Relaxed structures: P63/mmc Tl(0001) on P-3m1 Hf2N2S(0001)

1 cell of Tl(0001) on 1 of Hf2N2S(0001), with [2-1-10] along [11-20]; the film is strained by +2.1% and +2.1% in the plane and −2.0% along its normal. The learned potential PET-MAD placed the film on the substrate, for up to three pairs of terminations. DFT then relaxed up to 6 Å on each side of the interface, with the rest of the substrate held and the rest of the film rigid, and the same atoms of each slab alone.

The interface (8 Hf, 8 N, 4 S and 5 Tl atoms), relaxed in r2SCAN+rVV10:
25
Lattice="3.5708 0 0 -1.7854 3.0924 0 0 0 51.2" pbc="T T F"
N -0.001 2.063 6.688
Hf 1.785 1.032 7.221
S 0.001 0.003 9.115
Hf -0.001 2.062 11
N 1.785 1.031 11.45
N 0 2.062 13.17
Hf 1.785 1.031 13.615
S 0 0 15.507
Hf 0 2.062 17.399
N 1.785 1.031 17.844
N 0 2.062 19.564
Hf 1.785 1.031 20.009
S 0 0 21.901
Hf 0 2.062 23.793
N 1.785 1.031 24.238
N -0.001 2.064 25.967
Hf 1.784 1.033 26.387
S -0.002 0.006 28.324
Hf -0.005 2.075 30.175
N 1.781 1.043 30.706
Tl 1.78 0.983 33.404
Tl 0.05 0.7 36.324
Tl -0.007 2.775 38.975
Tl -0.008 0.711 41.659
Tl -0.008 2.774 44.416

The slab of P-3m1 Hf2N2S(0001) alone (8 Hf, 8 N and 4 S atoms), relaxed in r2SCAN+rVV10:
20
Lattice="3.5708 0 0 -1.7854 3.0924 0 0 0 38.4" pbc="T T F"
N -0.001 2.063 7.187
Hf 1.785 1.032 7.72
S 0.001 0.003 9.615
Hf -0.001 2.062 11.5
N 1.785 1.031 11.95
N 0 2.062 13.67
Hf 1.785 1.031 14.114
S 0 0 16.006
Hf 0 2.062 17.899
N 1.785 1.031 18.343
N 0 2.062 20.064
Hf 1.785 1.031 20.508
S 0 0 22.4
Hf 0 2.062 24.292
N 1.785 1.031 24.737
N 0 2.062 26.457
Hf 1.785 1.031 26.899
S 1.784 3.092 28.799
Hf -0.001 2.06 30.68
N 1.784 1.029 31.209

The strained slab of P63/mmc Tl(0001) alone (5 Tl atoms), relaxed in r2SCAN+rVV10:
5
Lattice="3.5708 0 0 -1.7854 3.0924 0 0 0 24" pbc="T T F"
Tl 1.805 1.723 6.554
Tl 0.008 0.718 9.324
Tl 0 2.773 12.005
Tl -0.001 0.709 14.689
Tl -0.001 2.772 17.446
